Relaxed surfaces of Cu2ZrSe3 (C2/m)

Miller indices refer to the conventional cell with roughly a = 19.3 Å, b = 3.9 Å, c = 6.9 Å, beta = 97.1°. A slab's termination, or an adsorbate's site, needn't be the most stable one. Unless it was free, the lattice is the bulk crystal's, which may come from another functional.

A (20-1) slab (8 Cu, 12 Se and 4 Zr atoms), relaxed in RPBE:
24
Lattice="3.9364 0 0 1.9682 11.3077 0 0 0 25.1421" pbc="T T F"
Se 1.968 6.924 7.49
Se 1.968 3.213 7.828
Zr 3.936 5.198 8.174
Se 3.937 10.313 8.328
Cu 1.968 9.012 9.034
Cu 1.968 1.258 9.248
Cu 3.936 2.899 9.751
Cu 1.968 6.488 9.952
Se 3.936 5.199 10.703
Zr 3.937 10.231 10.922
Se 3.936 0.975 11.214
Se 1.968 8.491 11.463
Se 1.968 3.273 13.68
Se 3.936 10.788 13.929
Zr 3.936 1.533 14.22
Se 3.937 6.565 14.44
Cu 1.969 5.275 15.19
Cu 3.936 8.865 15.391
Cu 1.968 10.505 15.894
Cu 1.968 2.752 16.108
Se 3.936 1.451 16.814
Zr 3.937 6.565 16.968
Se 1.969 8.551 17.314
Se 1.969 4.84 17.652

A (20-1) slab with C added as an adsorbate (1 C, 16 Cu, 24 Se and 8 Zr atoms), relaxed in RPBE with the first 30 atoms held:
49
Lattice="7.8728 0 0 1.9682 11.3077 0 0 0 25.1421" pbc="T T F"
Se 1.968 6.924 6.24
Se 5.904 6.924 6.24
Se 1.968 3.213 6.578
Se 5.904 3.213 6.578
Zr 3.936 5.198 6.924
Zr 7.872 5.198 6.924
Se 3.937 10.313 7.078
Se 7.873 10.313 7.078
Cu 1.968 9.012 7.784
Cu 5.905 9.012 7.784
Cu 1.968 1.258 7.998
Cu 5.904 1.258 7.998
Cu 3.936 2.899 8.501
Cu 7.873 2.899 8.501
Cu 1.968 6.488 8.702
Cu 5.904 6.488 8.702
Se 3.936 5.199 9.453
Se 7.872 5.199 9.453
Zr 3.937 10.231 9.672
Zr 7.873 10.231 9.672
Se 3.936 0.975 9.964
Se 7.873 0.975 9.964
Se 1.968 8.491 10.213
Se 5.905 8.491 10.213
Se 1.968 3.273 12.43
Se 5.904 3.273 12.43
Se 3.936 10.788 12.679
Se 7.873 10.788 12.679
Zr 3.936 1.533 12.97
Zr 7.872 1.533 12.97
Se 3.792 6.581 13.2
Se 7.703 6.619 13.156
Cu 5.757 5.276 13.943
Cu 1.777 5.382 13.915
Cu 8.365 8.843 13.97
Cu 3.85 8.876 14.134
Cu 6.039 10.253 14.381
Cu 2.074 10.658 14.812
C 3.745 2.465 14.921
Cu 1.88 3.041 14.928
Cu 5.785 2.737 14.953
Se 7.895 1.599 15.609
Zr 3.796 6.591 15.738
Zr 7.663 6.716 15.699
Se 4.263 0.903 15.813
Se 1.828 8.649 16.098
Se 5.645 8.579 16.134
Se 5.784 4.901 16.411
Se 1.73 5.054 16.481

A (20-1) slab with C added as an adsorbate (1 C, 16 Cu, 24 Se and 8 Zr atoms), relaxed in RPBE with the first 30 atoms held:
49
Lattice="7.8728 0 0 1.9682 11.3077 0 0 0 25.1421" pbc="T T F"
Se 1.968 6.924 6.24
Se 5.904 6.924 6.24
Se 1.968 3.213 6.578
Se 5.904 3.213 6.578
Zr 3.936 5.198 6.924
Zr 7.872 5.198 6.924
Se 3.937 10.313 7.078
Se 7.873 10.313 7.078
Cu 1.968 9.012 7.784
Cu 5.905 9.012 7.784
Cu 1.968 1.258 7.998
Cu 5.904 1.258 7.998
Cu 3.936 2.899 8.501
Cu 7.873 2.899 8.501
Cu 1.968 6.488 8.702
Cu 5.904 6.488 8.702
Se 3.936 5.199 9.453
Se 7.872 5.199 9.453
Zr 3.937 10.231 9.672
Zr 7.873 10.231 9.672
Se 3.936 0.975 9.964
Se 7.873 0.975 9.964
Se 1.968 8.491 10.213
Se 5.905 8.491 10.213
Se 1.968 3.273 12.43
Se 5.904 3.273 12.43
Se 3.936 10.788 12.679
Se 7.873 10.788 12.679
Zr 3.936 1.533 12.97
Zr 7.872 1.533 12.97
Se 3.955 6.56 13.385
Se 7.867 6.564 13.384
Cu 5.913 5.231 14.037
Cu 1.975 5.26 14.024
Cu 3.897 8.847 14.233
Cu 7.903 8.853 14.232
Cu 1.969 10.523 14.397
Cu 5.898 10.48 14.686
Cu 1.958 2.708 14.821
Cu 5.914 2.713 14.865
Se 3.929 1.447 15.57
Se 7.879 1.399 15.563
Zr 4.006 6.594 15.984
Zr 7.814 6.601 15.984
Se 1.969 8.733 16.027
Se 5.905 8.612 16.24
Se 1.97 4.693 16.393
Se 5.909 4.761 16.516
C 1.973 6.83 16.941

A (20-1) slab with C added as an adsorbate (1 C, 16 Cu, 24 Se and 8 Zr atoms), relaxed in RPBE with the first 30 atoms held:
49
Lattice="7.8728 0 0 1.9682 11.3077 0 0 0 25.1421" pbc="T T F"
Se 1.968 6.924 6.24
Se 5.904 6.924 6.24
Se 1.968 3.213 6.578
Se 5.904 3.213 6.578
Zr 3.936 5.198 6.924
Zr 7.872 5.198 6.924
Se 3.937 10.313 7.078
Se 7.873 10.313 7.078
Cu 1.968 9.012 7.784
Cu 5.905 9.012 7.784
Cu 1.968 1.258 7.998
Cu 5.904 1.258 7.998
Cu 3.936 2.899 8.501
Cu 7.873 2.899 8.501
Cu 1.968 6.488 8.702
Cu 5.904 6.488 8.702
Se 3.936 5.199 9.453
Se 7.872 5.199 9.453
Zr 3.937 10.231 9.672
Zr 7.873 10.231 9.672
Se 3.936 0.975 9.964
Se 7.873 0.975 9.964
Se 1.968 8.491 10.213
Se 5.905 8.491 10.213
Se 1.968 3.273 12.43
Se 5.904 3.273 12.43
Se 3.936 10.788 12.679
Se 7.873 10.788 12.679
Zr 3.936 1.533 12.97
Zr 7.872 1.533 12.97
Se 4.103 6.671 13.187
Se 8.075 6.656 13.248
Cu 2.191 5.28 13.859
Cu 6.071 5.573 14.081
Cu 3.129 8.937 14.085
Cu 8.284 8.918 14.066
Cu 2.01 2.807 14.835
Cu 5.999 2.949 14.822
Cu 4.72 10.764 15.084
Cu 7.971 11.299 15.071
Se 4.003 1.481 15.633
Se 7.865 1.591 15.598
Zr 3.873 6.766 15.732
Zr 8.331 6.691 15.798
C 2.277 8.42 15.855
Se 2.203 4.81 16.378
Se 6.104 5.367 16.513
Se 8.434 9.248 16.544
Se 3.942 9.232 16.804

A (20-1) slab with C added as an adsorbate (1 C, 16 Cu, 24 Se and 8 Zr atoms), relaxed in RPBE with the first 30 atoms held:
49
Lattice="7.8728 0 0 1.9682 11.3077 0 0 0 25.1421" pbc="T T F"
Se 1.968 6.924 6.24
Se 5.904 6.924 6.24
Se 1.968 3.213 6.578
Se 5.904 3.213 6.578
Zr 3.936 5.198 6.924
Zr 7.872 5.198 6.924
Se 3.937 10.313 7.078
Se 7.873 10.313 7.078
Cu 1.968 9.012 7.784
Cu 5.905 9.012 7.784
Cu 1.968 1.258 7.998
Cu 5.904 1.258 7.998
Cu 3.936 2.899 8.501
Cu 7.873 2.899 8.501
Cu 1.968 6.488 8.702
Cu 5.904 6.488 8.702
Se 3.936 5.199 9.453
Se 7.872 5.199 9.453
Zr 3.937 10.231 9.672
Zr 7.873 10.231 9.672
Se 3.936 0.975 9.964
Se 7.873 0.975 9.964
Se 1.968 8.491 10.213
Se 5.905 8.491 10.213
Se 1.968 3.273 12.43
Se 5.904 3.273 12.43
Se 3.936 10.788 12.679
Se 7.873 10.788 12.679
Zr 3.936 1.533 12.97
Zr 7.872 1.533 12.97
Se 3.952 6.625 13.199
Se 7.902 6.564 13.253
Cu 2.026 5.279 13.927
Cu 5.89 5.334 13.965
Cu 8.183 8.833 14.125
Cu 4.284 8.903 14.132
Cu 2.187 10.495 14.704
Cu 6.299 10.438 14.76
Cu 1.987 2.733 14.854
Cu 5.909 2.771 14.859
Se 3.973 1.417 15.563
Se 7.889 1.462 15.567
C 5.552 8.893 15.57
Zr 7.969 6.526 15.799
Zr 3.985 6.754 15.779
Se 1.798 8.605 16.202
Se 5.888 4.838 16.369
Se 2.049 4.868 16.378
Se 5.867 8.098 17.227

A (20-1) slab (16 Cu, 24 Se and 8 Zr atoms), relaxed in RPBE with the first 30 atoms held:
48
Lattice="7.8728 0 0 1.9682 11.3077 0 0 0 25.1421" pbc="T T F"
Se 1.968 6.924 6.24
Se 5.904 6.924 6.24
Se 1.968 3.213 6.578
Se 5.904 3.213 6.578
Zr 3.936 5.198 6.924
Zr 7.872 5.198 6.924
Se 3.937 10.313 7.078
Se 7.873 10.313 7.078
Cu 1.968 9.012 7.784
Cu 5.905 9.012 7.784
Cu 1.968 1.258 7.998
Cu 5.904 1.258 7.998
Cu 3.936 2.899 8.501
Cu 7.873 2.899 8.501
Cu 1.968 6.488 8.702
Cu 5.904 6.488 8.702
Se 3.936 5.199 9.453
Se 7.872 5.199 9.453
Zr 3.937 10.231 9.672
Zr 7.873 10.231 9.672
Se 3.936 0.975 9.964
Se 7.873 0.975 9.964
Se 1.968 8.491 10.213
Se 5.905 8.491 10.213
Se 1.968 3.273 12.43
Se 5.904 3.273 12.43
Se 3.936 10.788 12.679
Se 7.873 10.788 12.679
Zr 3.936 1.533 12.97
Zr 7.872 1.533 12.97
Se 3.909 6.583 13.187
Se 7.847 6.583 13.187
Cu 1.933 5.283 13.935
Cu 5.869 5.285 13.936
Cu 4.266 8.868 14.086
Cu 8.198 8.868 14.089
Cu 2.245 10.501 14.686
Cu 6.182 10.503 14.688
Cu 1.965 2.756 14.859
Cu 5.903 2.76 14.86
Se 3.946 1.458 15.565
Se 7.88 1.455 15.564
Zr 3.908 6.598 15.715
Zr 7.845 6.598 15.716
Se 1.897 8.57 16.11
Se 5.832 8.571 16.111
Se 1.934 4.862 16.391
Se 5.871 4.863 16.393

A (20-1) slab with H added as an adsorbate (16 Cu, 1 H, 24 Se and 8 Zr atoms), relaxed in RPBE with the first 30 atoms held:
49
Lattice="7.8728 0 0 1.9682 11.3077 0 0 0 25.1421" pbc="T T F"
Se 1.968 6.924 6.24
Se 5.904 6.924 6.24
Se 1.968 3.213 6.578
Se 5.904 3.213 6.578
Zr 3.936 5.198 6.924
Zr 7.872 5.198 6.924
Se 3.937 10.313 7.078
Se 7.873 10.313 7.078
Cu 1.968 9.012 7.784
Cu 5.905 9.012 7.784
Cu 1.968 1.258 7.998
Cu 5.904 1.258 7.998
Cu 3.936 2.899 8.501
Cu 7.873 2.899 8.501
Cu 1.968 6.488 8.702
Cu 5.904 6.488 8.702
Se 3.936 5.199 9.453
Se 7.872 5.199 9.453
Zr 3.937 10.231 9.672
Zr 7.873 10.231 9.672
Se 3.936 0.975 9.964
Se 7.873 0.975 9.964
Se 1.968 8.491 10.213
Se 5.905 8.491 10.213
Se 1.968 3.273 12.43
Se 5.904 3.273 12.43
Se 3.936 10.788 12.679
Se 7.873 10.788 12.679
Zr 3.936 1.533 12.97
Zr 7.872 1.533 12.97
Se 3.939 6.553 13.197
Se 7.865 6.561 13.193
Cu 5.905 5.232 13.91
Cu 1.963 5.292 13.968
Cu 4.369 8.808 13.955
Cu 7.421 8.815 13.957
Cu 1.972 10.458 14.442
Cu 5.939 2.689 14.847
Cu 5.886 10.623 14.799
Cu 1.931 2.753 14.862
Se 7.883 1.38 15.564
Se 3.924 1.537 15.61
Zr 4.025 6.537 15.729
Zr 7.78 6.547 15.727
Se 1.968 8.572 15.965
Se 5.897 8.572 16.115
Se 5.909 4.766 16.374
Se 1.959 4.88 16.408
H 1.974 9.194 17.316

A (20-1) slab with H added as an adsorbate (16 Cu, 1 H, 24 Se and 8 Zr atoms, net moment 0.3 μB), relaxed in RPBE with the first 30 atoms held:
49
Lattice="7.8728 0 0 1.9682 11.3077 0 0 0 25.1421" pbc="T T F"
Se 1.968 6.924 6.24
Se 5.904 6.924 6.24
Se 1.968 3.213 6.578
Se 5.904 3.213 6.578
Zr 3.936 5.198 6.924
Zr 7.872 5.198 6.924
Se 3.937 10.313 7.078
Se 7.873 10.313 7.078
Cu 1.968 9.012 7.784
Cu 5.905 9.012 7.784
Cu 1.968 1.258 7.998
Cu 5.904 1.258 7.998
Cu 3.936 2.899 8.501
Cu 7.873 2.899 8.501
Cu 1.968 6.488 8.702
Cu 5.904 6.488 8.702
Se 3.936 5.199 9.453
Se 7.872 5.199 9.453
Zr 3.937 10.231 9.672
Zr 7.873 10.231 9.672
Se 3.936 0.975 9.964
Se 7.873 0.975 9.964
Se 1.968 8.491 10.213
Se 5.905 8.491 10.213
Se 1.968 3.273 12.43
Se 5.904 3.273 12.43
Se 3.936 10.788 12.679
Se 7.873 10.788 12.679
Zr 3.936 1.533 12.97
Zr 7.872 1.533 12.97
Se 4.036 6.716 13.335
Se 7.983 6.682 13.284
Cu 2.087 5.325 13.973
Cu 6.024 5.33 13.963
Cu 7.419 8.945 14.176
Cu 3.941 8.966 14.304
Cu 1.961 2.791 14.846
Cu 5.916 2.811 14.847
Cu 5.69 10.57 15.219
H 3.998 10.291 15.411
Se 7.879 1.515 15.586
Se 3.948 1.583 15.597
Cu 2.315 10.479 15.6
Zr 8.009 6.576 15.816
Zr 4.053 6.559 15.874
Se 2.093 4.797 16.42
Se 6.04 4.825 16.433
Se 6.157 8.5 16.37
Se 2.116 8.353 16.625

A (20-1) slab with H added as an adsorbate (16 Cu, 1 H, 24 Se and 8 Zr atoms), relaxed in RPBE with the first 30 atoms held:
49
Lattice="7.8728 0 0 1.9682 11.3077 0 0 0 25.1421" pbc="T T F"
Se 1.968 6.924 6.24
Se 5.904 6.924 6.24
Se 1.968 3.213 6.578
Se 5.904 3.213 6.578
Zr 3.936 5.198 6.924
Zr 7.872 5.198 6.924
Se 3.937 10.313 7.078
Se 7.873 10.313 7.078
Cu 1.968 9.012 7.784
Cu 5.905 9.012 7.784
Cu 1.968 1.258 7.998
Cu 5.904 1.258 7.998
Cu 3.936 2.899 8.501
Cu 7.873 2.899 8.501
Cu 1.968 6.488 8.702
Cu 5.904 6.488 8.702
Se 3.936 5.199 9.453
Se 7.872 5.199 9.453
Zr 3.937 10.231 9.672
Zr 7.873 10.231 9.672
Se 3.936 0.975 9.964
Se 7.873 0.975 9.964
Se 1.968 8.491 10.213
Se 5.905 8.491 10.213
Se 1.968 3.273 12.43
Se 5.904 3.273 12.43
Se 3.936 10.788 12.679
Se 7.873 10.788 12.679
Zr 3.936 1.533 12.97
Zr 7.872 1.533 12.97
Se 3.878 6.616 13.161
Se 7.842 6.583 13.151
Cu 1.927 5.305 13.904
Cu 5.836 5.365 13.877
Cu 8.182 8.84 14.043
Cu 4.172 8.881 14.104
Cu 6.179 10.436 14.554
Cu 2.163 10.51 14.621
Cu 1.934 2.831 14.863
Cu 6.237 3.016 14.858
Se 7.902 1.446 15.607
Se 3.694 1.262 15.695
Zr 3.878 6.619 15.697
Zr 7.839 6.617 15.69
H 5.063 1.956 15.885
Se 1.898 8.593 16.075
Se 5.835 8.572 16.081
Se 1.923 4.87 16.384
Se 5.859 4.888 16.4

A (20-1) slab with H added as an adsorbate (16 Cu, 1 H, 24 Se and 8 Zr atoms), relaxed in RPBE with the first 30 atoms held:
49
Lattice="7.8728 0 0 1.9682 11.3077 0 0 0 25.1421" pbc="T T F"
Se 1.968 6.924 6.24
Se 5.904 6.924 6.24
Se 1.968 3.213 6.578
Se 5.904 3.213 6.578
Zr 3.936 5.198 6.924
Zr 7.872 5.198 6.924
Se 3.937 10.313 7.078
Se 7.873 10.313 7.078
Cu 1.968 9.012 7.784
Cu 5.905 9.012 7.784
Cu 1.968 1.258 7.998
Cu 5.904 1.258 7.998
Cu 3.936 2.899 8.501
Cu 7.873 2.899 8.501
Cu 1.968 6.488 8.702
Cu 5.904 6.488 8.702
Se 3.936 5.199 9.453
Se 7.872 5.199 9.453
Zr 3.937 10.231 9.672
Zr 7.873 10.231 9.672
Se 3.936 0.975 9.964
Se 7.873 0.975 9.964
Se 1.968 8.491 10.213
Se 5.905 8.491 10.213
Se 1.968 3.273 12.43
Se 5.904 3.273 12.43
Se 3.936 10.788 12.679
Se 7.873 10.788 12.679
Zr 3.936 1.533 12.97
Zr 7.872 1.533 12.97
Se 3.939 6.549 13.205
Se 7.884 6.551 13.207
Cu 5.912 5.254 13.923
Cu 1.975 5.283 13.988
Cu 3.831 8.854 14.091
Cu 7.987 8.86 14.098
Cu 5.902 10.452 14.506
Cu 1.986 10.528 14.695
Cu 1.98 2.605 14.829
Cu 5.887 2.733 14.848
Se 3.955 1.393 15.573
Se 7.852 1.458 15.597
Zr 4.07 6.636 15.731
Zr 7.753 6.635 15.733
Se 1.976 8.544 16.078
Se 5.913 8.62 16.075
H 1.986 3.443 16.426
Se 5.91 4.797 16.405
Se 1.978 5.039 16.545

A (20-1) slab (8 Cu, 12 Se and 4 Zr atoms), relaxed in r2SCAN:
24
Lattice="3.8783 0 0 1.9391 11.1104 0 0 0 24.8592" pbc="T T F"
Se 1.939 6.888 7.516
Se 1.939 3.186 7.843
Zr 3.878 5.169 8.153
Se 3.878 10.166 8.333
Cu 1.939 8.887 9.03
Cu 1.939 1.277 9.258
Cu 3.878 2.899 9.66
Cu 1.939 6.419 9.945
Se 3.878 5.143 10.66
Zr 3.878 10.076 10.902
Se 3.878 1.023 11.095
Se 1.939 8.352 11.436
Se 1.939 3.383 13.423
Se 3.878 10.712 13.764
Zr 3.878 1.659 13.957
Se 3.879 6.592 14.199
Cu 1.939 5.316 14.914
Cu 3.878 8.836 15.199
Cu 1.939 10.458 15.601
Cu 1.939 2.848 15.829
Se 3.878 1.569 16.526
Zr 3.879 6.566 16.707
Se 1.939 8.549 17.016
Se 1.939 4.847 17.343

A (40-1) slab (12 Cu, 18 Se and 6 Zr atoms), relaxed in r2SCAN:
36
Lattice="3.8783 0 0 1.9391 15.7559 0 0 0 27.6255" pbc="T T F"
Se 1.939 8.308 7.443
Cu 3.878 7.062 7.834
Se 1.939 12.236 8.572
Cu 1.939 9.931 9.227
Se 3.878 5.39 9.518
Se 3.878 0.042 9.644
Zr 3.878 13.961 9.588
Zr 1.939 7.109 9.835
Cu 3.878 11.301 10.156
Se 3.878 9.018 10.762
Se 1.939 2.748 11.654
Cu 1.939 14.453 11.717
Cu 3.878 1.31 11.814
Se 3.878 13.01 11.91
Se 1.939 6.712 12.702
Cu 1.939 4.425 13.389
Zr 3.878 8.607 13.626
Se 1.939 10.394 13.784
Se 1.939 15.661 13.841
Zr 1.939 1.692 13.999
Cu 3.878 5.874 14.237
Se 3.878 3.587 14.924
Se 3.878 13.045 15.716
Cu 1.939 8.99 15.811
Cu 1.939 11.603 15.909
Se 3.878 7.551 15.972
Se 1.939 1.281 16.864
Cu 3.878 14.754 17.469
Zr 3.878 3.19 17.791
Se 1.939 10.257 17.982
Zr 3.878 12.094 18.037
Se 1.939 4.909 18.108
Cu 3.878 0.368 18.399
Se 1.939 13.819 19.053
Cu 1.939 3.237 19.792
Se 3.878 1.991 20.183

A (100) slab (8 Cu, 12 Se and 4 Zr atoms), relaxed in r2SCAN:
24
Lattice="3.8783 0 0 0 6.8658 0 0 0 32.3729" pbc="T T F"
Cu 0 1.04 7.802
Se 1.939 2.268 8.234
Se 0 5.563 8.155
Zr 1.939 6.745 9.44
Cu 1.939 2.47 10.647
Se 0 0.907 11.331
Se 1.939 4.737 11.486
Cu 0 3.153 12.171
Zr 0 5.71 13.369
Se 1.939 0.151 14.607
Se 0 3.436 14.568
Cu 1.939 4.673 15.311
Cu 1.939 6.64 17.062
Se 0 1.01 17.805
Se 1.939 4.295 17.766
Zr 0 5.602 19.004
Cu 0 1.293 20.202
Se 1.939 6.575 20.887
Se 0 3.539 21.042
Cu 1.939 1.976 21.726
Zr 1.939 4.567 22.933
Se 1.939 2.178 24.139
Se 0 5.749 24.218
Cu 0 3.406 24.571

A (10-1) slab (16 Cu, 24 Se and 8 Zr atoms), relaxed in r2SCAN:
48
Lattice="3.8783 0 0 0 19.6359 0 0 0 28.6257" pbc="T T F"
Se 0 11.134 7.544
Se 1.939 7.738 7.672
Cu 0 13.477 8.135
Cu 1.939 10.101 8.558
Zr 0 6.279 8.781
Se 1.939 4.293 9.077
Se 1.939 13.859 9.479
Cu 1.939 7.985 10.124
Zr 0 11.728 10.076
Se 1.939 0.543 10.788
Cu 0 4.572 10.9
Se 0 16.857 10.908
Cu 1.939 2.932 11.032
Se 1.939 10.243 11.036
Se 0 6.996 11.189
Cu 0 19.171 11.829
Zr 1.939 15.35 11.903
Se 0 13.294 12.473
Se 0 3.23 12.842
Zr 1.939 1.194 13.279
Cu 0 17.011 13.354
Cu 1.939 13.603 14.138
Se 0 9.557 14.232
Se 0 19.322 14.27
Se 1.939 6.245 14.356
Se 1.939 16.01 14.394
Cu 0 11.964 14.488
Zr 0 4.737 15.347
Cu 1.939 8.556 15.272
Se 1.939 2.701 15.784
Se 1.939 12.273 16.153
Zr 0 10.217 16.722
Cu 1.939 6.397 16.796
Se 1.939 18.572 17.437
Cu 0 3 17.593
Se 0 15.325 17.589
Cu 1.939 1.36 17.725
Se 1.939 8.71 17.717
Se 0 5.388 17.837
Cu 0 17.582 18.502
Zr 1.939 13.839 18.55
Se 0 11.708 19.146
Se 0 1.638 19.549
Zr 1.939 19.288 19.844
Cu 0 15.466 20.068
Cu 1.939 12.09 20.491
Se 0 17.829 20.954
Se 1.939 14.433 21.082
